Relaxed structures from a DFT study of (CH3)3CNH2 adsorbed on Si-terminated TaSi2(10-12)

They can include metastable forms and reference structures, such as a clean host or a free molecule. Learned potentials proposed many of the starting structures, and made any amorphous part.

A slab (C4H11NSi60Ta27), relaxed in rev-vdW-DF2 with the first 45 atoms held:
103
Lattice="14.3049 0 0 -4.6427 10.6756 0 0 0 25" pbc="T T F"
Si 10.787 1.638 6
Si 6.519 2.264 6.038
Si -0.298 5.197 6
Si 9.74 5.822 6.038
Si 2.923 8.755 6
Si -1.344 9.381 6.038
Si 13.721 0.529 6.488
Si 2.636 4.087 6.488
Si 5.857 7.646 6.488
Ta 8.317 0.564 6.88
Si 4.068 1.101 6.86
Ta 11.538 4.123 6.88
Si 7.289 4.66 6.86
Ta 0.454 7.681 6.88
Si 10.509 8.218 6.86
Ta 0.257 3.004 7.31
Ta 3.478 6.563 7.31
Ta 6.698 10.121 7.31
Ta 1.67 0.107 7.74
Ta 4.891 3.665 7.74
Ta 8.112 7.224 7.74
Si 9.069 3.049 7.759
Si -2.015 6.607 7.759
Si 1.205 10.166 7.759
Si 12.182 1.921 8.132
Si 1.098 5.48 8.132
Si 4.319 9.038 8.132
Si 6.761 2.045 8.581
Si 2.493 2.671 8.62
Si 9.981 5.604 8.581
Si 5.714 6.229 8.62
Si -1.103 9.162 8.581
Si 8.935 9.788 8.62
Si 9.695 0.936 9.069
Si -1.389 4.494 9.069
Si 1.831 8.053 9.069
Si 0.042 1.508 9.442
Si 3.263 5.067 9.442
Si 6.483 8.625 9.442
Ta 4.291 0.971 9.461
Ta 7.512 4.53 9.461
Ta 10.733 8.088 9.461
Ta 10.536 3.411 9.891
Ta -0.548 6.97 9.891
Ta 2.672 10.528 9.891
Ta 11.947 0.515 10.299
Si 5.06 3.456 10.32
Ta 0.867 4.076 10.305
Si 8.27 7.005 10.31
Ta 4.085 7.63 10.295
Si -2.827 10.556 10.299
Si 8.183 2.322 10.693
Si 11.396 5.884 10.694
Si 0.323 9.432 10.683
Si 12.78 3.084 11.175
Si 1.685 6.646 11.158
Si 4.911 10.201 11.174
Si 2.672 2.467 11.295
Si 5.932 6.021 11.257
Si 9.141 9.581 11.275
Si 5.675 1.334 11.697
Si 8.873 4.927 11.715
Si -2.22 8.467 11.706
Ta 0.294 1.411 12.033
Ta 3.507 5 12.003
Ta 6.727 8.525 12.026
Si 10.405 1.928 12.203
Si -0.694 5.493 12.214
Si 2.534 9.055 12.216
Ta 3.333 0.209 12.33
Ta 6.562 3.786 12.385
Ta 9.763 7.349 12.388
Ta 7.911 0.921 12.846
Ta 11.136 4.475 12.839
Ta 0.042 8.041 12.833
Si 12.202 0.261 12.941
Si 1.106 3.867 12.937
Si 4.342 7.397 12.932
Si 4.211 2.758 13.222
Si -3.669 9.79 13.239
Si 7.367 6.222 13.251
Si 12.741 2.624 13.577
Si 8.879 3.316 13.613
Si 1.719 6.267 13.559
Si -2.223 6.879 13.626
Si 4.902 9.769 13.576
Si 0.977 10.437 13.615
H 2.562 2.548 15.038
N 3.591 2.444 15.108
H 3.756 1.432 15.24
H 4.358 5.08 15.316
H 6.147 3.295 15.612
H 2.748 4.871 16.063
C 3.824 4.668 16.184
C 4.096 3.177 16.346
H 5.797 1.819 16.545
C 5.591 2.898 16.475
H 4.17 5.199 17.083
H 2.241 2.781 17.431
H 5.977 3.384 17.383
C 3.323 2.606 17.538
H 3.494 1.524 17.644
H 3.654 3.095 18.465

A slab (C4H11NSi60Ta27), relaxed in rev-vdW-DF2 with the first 45 atoms held:
103
Lattice="14.3049 0 0 -4.6427 10.6756 0 0 0 25" pbc="T T F"
Si 10.787 1.638 6
Si 6.519 2.264 6.038
Si -0.298 5.197 6
Si 9.74 5.822 6.038
Si 2.923 8.755 6
Si -1.344 9.381 6.038
Si 13.721 0.529 6.488
Si 2.636 4.087 6.488
Si 5.857 7.646 6.488
Ta 8.317 0.564 6.88
Si 4.068 1.101 6.86
Ta 11.538 4.123 6.88
Si 7.289 4.66 6.86
Ta 0.454 7.681 6.88
Si 10.509 8.218 6.86
Ta 0.257 3.004 7.31
Ta 3.478 6.563 7.31
Ta 6.698 10.121 7.31
Ta 1.67 0.107 7.74
Ta 4.891 3.665 7.74
Ta 8.112 7.224 7.74
Si 9.069 3.049 7.759
Si -2.015 6.607 7.759
Si 1.205 10.166 7.759
Si 12.182 1.921 8.132
Si 1.098 5.48 8.132
Si 4.319 9.038 8.132
Si 6.761 2.045 8.581
Si 2.493 2.671 8.62
Si 9.981 5.604 8.581
Si 5.714 6.229 8.62
Si -1.103 9.162 8.581
Si 8.935 9.788 8.62
Si 9.695 0.936 9.069
Si -1.389 4.494 9.069
Si 1.831 8.053 9.069
Si 0.042 1.508 9.442
Si 3.263 5.067 9.442
Si 6.483 8.625 9.442
Ta 4.291 0.971 9.461
Ta 7.512 4.53 9.461
Ta 10.733 8.088 9.461
Ta 10.536 3.411 9.891
Ta -0.548 6.97 9.891
Ta 2.672 10.528 9.891
Ta 11.951 0.521 10.304
Si 5.049 3.444 10.313
Ta 0.866 4.068 10.301
Si 8.266 7 10.314
Ta 4.085 7.631 10.302
Si -2.813 10.557 10.309
Si 8.181 2.322 10.695
Si 11.393 5.884 10.699
Si 0.314 9.442 10.698
Si 12.781 3.084 11.159
Si 1.694 6.64 11.171
Si 4.913 10.201 11.171
Si 2.705 2.46 11.26
Si 5.922 6.018 11.261
Si 9.141 9.579 11.271
Si 5.647 1.361 11.716
Si 8.881 4.918 11.724
Si -2.221 8.474 11.731
Ta 0.292 1.411 12.012
Ta 3.509 4.969 12.027
Ta 6.729 8.53 12.027
Si 10.374 1.915 12.18
Si -0.685 5.487 12.194
Si 2.54 9.042 12.212
Ta 3.322 0.231 12.384
Ta 6.552 3.788 12.389
Ta 9.764 7.345 12.39
Ta 7.911 0.916 12.838
Ta 11.166 4.451 12.822
Ta 0.047 8.03 12.838
Si 12.2 0.328 12.921
Si 1.101 3.842 12.933
Si 4.345 7.386 12.941
Si 4.155 2.671 13.239
Si 7.378 6.231 13.234
Si -3.712 9.79 13.248
Si 8.886 3.311 13.628
Si 1.69 6.22 13.575
Si -2.212 6.838 13.627
Si 4.905 9.767 13.572
Si 0.999 10.43 13.62
Si 12.866 2.674 13.672
H -0.303 1.23 15.363
N -0.699 2.174 15.504
H 0.112 2.796 15.639
H 10.901 1.721 15.675
H 11.803 0.288 16.241
H 11.764 4.057 16.178
C 11.516 1.321 16.495
C 12.744 2.195 16.75
C 12.347 3.646 17.015
H -1.07 4.282 17.165
H 10.895 1.289 17.401
H 13.891 0.595 17.697
C 13.584 1.633 17.9
H 11.733 3.7 17.924
H 0.184 2.239 18.066
H 12.999 1.637 18.83

A slab (C4H11NSi60Ta27), relaxed in rev-vdW-DF2 with the first 45 atoms held:
103
Lattice="14.3049 0 0 -4.6427 10.6756 0 0 0 25" pbc="T T F"
Si 10.787 1.638 6
Si 6.519 2.264 6.038
Si -0.298 5.197 6
Si 9.74 5.822 6.038
Si 2.923 8.755 6
Si -1.344 9.381 6.038
Si 13.721 0.529 6.488
Si 2.636 4.087 6.488
Si 5.857 7.646 6.488
Ta 8.317 0.564 6.88
Si 4.068 1.101 6.86
Ta 11.538 4.123 6.88
Si 7.289 4.66 6.86
Ta 0.454 7.681 6.88
Si 10.509 8.218 6.86
Ta 0.257 3.004 7.31
Ta 3.478 6.563 7.31
Ta 6.698 10.121 7.31
Ta 1.67 0.107 7.74
Ta 4.891 3.665 7.74
Ta 8.112 7.224 7.74
Si 9.069 3.049 7.759
Si -2.015 6.607 7.759
Si 1.205 10.166 7.759
Si 12.182 1.921 8.132
Si 1.098 5.48 8.132
Si 4.319 9.038 8.132
Si 6.761 2.045 8.581
Si 2.493 2.671 8.62
Si 9.981 5.604 8.581
Si 5.714 6.229 8.62
Si -1.103 9.162 8.581
Si 8.935 9.788 8.62
Si 9.695 0.936 9.069
Si -1.389 4.494 9.069
Si 1.831 8.053 9.069
Si 0.042 1.508 9.442
Si 3.263 5.067 9.442
Si 6.483 8.625 9.442
Ta 4.291 0.971 9.461
Ta 7.512 4.53 9.461
Ta 10.733 8.088 9.461
Ta 10.536 3.411 9.891
Ta -0.548 6.97 9.891
Ta 2.672 10.528 9.891
Ta 11.942 0.518 10.297
Si 5.039 3.43 10.314
Ta 0.866 4.068 10.299
Si 8.262 6.99 10.311
Ta 4.086 7.627 10.299
Si -2.783 10.564 10.355
Si 8.174 2.326 10.691
Si 11.399 5.885 10.695
Si 0.296 9.453 10.718
Si 12.769 3.092 11.175
Si 1.691 6.636 11.168
Si 9.115 9.541 11.167
Si 4.919 10.198 11.164
Si 2.695 2.426 11.276
Si 5.922 6.01 11.255
Si 5.622 1.334 11.742
Si 8.869 4.909 11.71
Si -2.232 8.497 11.77
Ta 0.253 1.401 12.013
Ta 3.507 4.965 12.018
Ta 6.723 8.519 12.019
Si 10.402 1.921 12.203
Si -0.694 5.481 12.197
Si 2.56 9.017 12.173
Ta 6.546 3.781 12.385
Ta 9.757 7.332 12.385
Ta 3.288 0.238 12.591
Ta 7.92 0.907 12.822
Ta 11.128 4.473 12.84
Ta 0.061 8.007 12.832
Si 12.22 0.248 12.933
Si 1.089 3.805 12.931
Si 4.354 7.374 12.941
Si 4.187 2.723 13.218
Si 7.376 6.22 13.236
Si -3.943 9.79 13.183
Si 12.721 2.618 13.579
Si 8.866 3.308 13.615
Si 1.67 6.161 13.568
Si -2.206 6.847 13.626
Si 4.91 9.76 13.562
Si 1.102 10.363 13.598
H -2.531 9.864 15.072
N -1.696 10.47 15.056
H 2.097 2.416 15.234
H -0.922 9.811 15.22
H 0.816 1.319 15.799
H 4.555 1.922 15.781
C 1.796 1.753 16.058
C 2.84 0.667 16.291
C 4.206 1.276 16.6
H 4.966 0.495 16.764
H 1.677 2.36 16.968
H -3.223 9.983 17.245
H 4.14 1.887 17.513
C -2.239 10.434 17.451
H -1.512 9.623 17.613
H 2.324 0.338 18.382

A slab (C4H11NSi60Ta27), relaxed in rev-vdW-DF2 with the first 45 atoms held:
103
Lattice="14.3049 0 0 -4.6427 10.6756 0 0 0 25" pbc="T T F"
Si 10.787 1.638 6
Si 6.519 2.264 6.038
Si -0.298 5.197 6
Si 9.74 5.822 6.038
Si 2.923 8.755 6
Si -1.344 9.381 6.038
Si 13.721 0.529 6.488
Si 2.636 4.087 6.488
Si 5.857 7.646 6.488
Ta 8.317 0.564 6.88
Si 4.068 1.101 6.86
Ta 11.538 4.123 6.88
Si 7.289 4.66 6.86
Ta 0.454 7.681 6.88
Si 10.509 8.218 6.86
Ta 0.257 3.004 7.31
Ta 3.478 6.563 7.31
Ta 6.698 10.121 7.31
Ta 1.67 0.107 7.74
Ta 4.891 3.665 7.74
Ta 8.112 7.224 7.74
Si 9.069 3.049 7.759
Si -2.015 6.607 7.759
Si 1.205 10.166 7.759
Si 12.182 1.921 8.132
Si 1.098 5.48 8.132
Si 4.319 9.038 8.132
Si 6.761 2.045 8.581
Si 2.493 2.671 8.62
Si 9.981 5.604 8.581
Si 5.714 6.229 8.62
Si -1.103 9.162 8.581
Si 8.935 9.788 8.62
Si 9.695 0.936 9.069
Si -1.389 4.494 9.069
Si 1.831 8.053 9.069
Si 0.042 1.508 9.442
Si 3.263 5.067 9.442
Si 6.483 8.625 9.442
Ta 4.291 0.971 9.461
Ta 7.512 4.53 9.461
Ta 10.733 8.088 9.461
Ta 10.536 3.411 9.891
Ta -0.548 6.97 9.891
Ta 2.672 10.528 9.891
Ta 11.949 0.515 10.302
Si 5.051 3.439 10.309
Ta 0.867 4.08 10.307
Si 8.27 7.002 10.313
Ta 4.088 7.626 10.298
Si -2.818 10.558 10.314
Si 8.178 2.325 10.698
Si 11.402 5.881 10.695
Si 0.308 9.442 10.698
Si 12.777 3.087 11.173
Si 1.695 6.641 11.156
Si 4.915 10.198 11.169
Si 2.697 2.462 11.271
Si 5.924 6.018 11.261
Si 9.142 9.576 11.261
Si 5.643 1.356 11.727
Si 8.866 4.919 11.717
Si -2.205 8.477 11.724
Ta 0.287 1.412 12.026
Ta 3.512 4.969 12.011
Ta 6.728 8.526 12.03
Si 10.404 1.926 12.212
Si -0.706 5.477 12.19
Si 2.534 9.05 12.189
Ta 3.321 0.228 12.39
Ta 6.542 3.789 12.386
Ta 9.773 7.346 12.389
Ta 7.91 0.914 12.839
Ta 11.13 4.476 12.838
Ta 0.084 8.013 12.822
Si 12.21 0.271 12.941
Si 1.117 3.896 12.926
Si 4.311 7.408 12.928
Si 4.157 2.67 13.243
Si 7.375 6.229 13.239
Si -3.707 9.79 13.235
Si 12.769 2.653 13.575
Si 8.862 3.312 13.621
Si -2.197 6.869 13.628
Si 4.922 9.792 13.573
Si 1.004 10.403 13.627
Si 1.831 6.281 13.671
H 3.497 5.5 15.371
N 2.487 5.66 15.51
H 2.073 4.723 15.629
H 2.436 8.381 15.714
H 0.266 7.096 16.134
H 3.98 7.762 16.366
C 2.898 7.848 16.559
C 2.261 6.475 16.766
C 0.752 6.583 16.978
H 0.291 5.588 17.086
H 2.763 8.458 17.463
H 4.012 5.627 17.759
C 2.929 5.734 17.927
H 0.547 7.154 17.894
H 2.495 4.731 18.061
H 2.784 6.293 18.862

A slab (C4H11NSi60Ta27), relaxed in rev-vdW-DF2 with the first 45 atoms held:
103
Lattice="14.3049 0 0 -4.6427 10.6756 0 0 0 25" pbc="T T F"
Si 10.787 1.638 6
Si 6.519 2.264 6.038
Si -0.298 5.197 6
Si 9.74 5.822 6.038
Si 2.923 8.755 6
Si -1.344 9.381 6.038
Si 13.721 0.529 6.488
Si 2.636 4.087 6.488
Si 5.857 7.646 6.488
Ta 8.317 0.564 6.88
Si 4.068 1.101 6.86
Ta 11.538 4.123 6.88
Si 7.289 4.66 6.86
Ta 0.454 7.681 6.88
Si 10.509 8.218 6.86
Ta 0.257 3.004 7.31
Ta 3.478 6.563 7.31
Ta 6.698 10.121 7.31
Ta 1.67 0.107 7.74
Ta 4.891 3.665 7.74
Ta 8.112 7.224 7.74
Si 9.069 3.049 7.759
Si -2.015 6.607 7.759
Si 1.205 10.166 7.759
Si 12.182 1.921 8.132
Si 1.098 5.48 8.132
Si 4.319 9.038 8.132
Si 6.761 2.045 8.581
Si 2.493 2.671 8.62
Si 9.981 5.604 8.581
Si 5.714 6.229 8.62
Si -1.103 9.162 8.581
Si 8.935 9.788 8.62
Si 9.695 0.936 9.069
Si -1.389 4.494 9.069
Si 1.831 8.053 9.069
Si 0.042 1.508 9.442
Si 3.263 5.067 9.442
Si 6.483 8.625 9.442
Ta 4.291 0.971 9.461
Ta 7.512 4.53 9.461
Ta 10.733 8.088 9.461
Ta 10.536 3.411 9.891
Ta -0.548 6.97 9.891
Ta 2.672 10.528 9.891
Ta 11.949 0.513 10.294
Si 5.037 3.439 10.3
Ta 0.863 4.073 10.299
Si 8.281 7.014 10.319
Ta 4.087 7.635 10.305
Si -2.814 10.564 10.31
Si 8.186 2.315 10.683
Si 11.404 5.881 10.693
Si 0.312 9.443 10.694
Si 12.775 3.083 11.174
Si 1.696 6.643 11.175
Si 4.906 10.204 11.158
Si 2.7 2.464 11.275
Si 5.893 6.026 11.295
Si 9.153 9.579 11.257
Si 5.644 1.35 11.706
Si 8.897 4.893 11.696
Si -2.211 8.486 11.715
Ta 0.285 1.408 12.027
Ta 3.515 4.969 12.033
Ta 6.728 8.558 12.003
Si 10.397 1.938 12.216
Si -0.679 5.486 12.203
Si 2.527 9.052 12.214
Ta 6.553 3.769 12.332
Ta 3.322 0.232 12.388
Ta 9.784 7.345 12.384
Ta 7.906 0.924 12.833
Ta 11.133 4.48 12.845
Ta 0.052 8.034 12.839
Si 12.205 0.28 12.932
Si 1.118 3.819 12.941
Si 4.328 7.426 12.938
Si 4.194 2.673 13.239
Si 7.433 6.316 13.223
Si -3.717 9.781 13.251
Si 12.766 2.653 13.576
Si 8.841 3.321 13.616
Si 1.657 6.183 13.577
Si -2.205 6.874 13.613
Si 4.94 9.826 13.559
Si 0.998 10.438 13.626
N 6.824 6.02 15.115
H 5.796 6.135 15.054
H 6.98 5.008 15.255
H 7.625 8.65 15.296
H 9.393 6.846 15.594
H 6.017 8.467 16.054
C 7.092 8.251 16.171
C 7.347 6.759 16.343
H 9.034 5.383 16.542
C 8.839 6.464 16.464
H 7.45 8.786 17.063
H 5.496 6.396 17.447
H 9.238 6.954 17.364
C 6.577 6.209 17.547
H 6.736 5.125 17.662
H 6.921 6.702 18.467
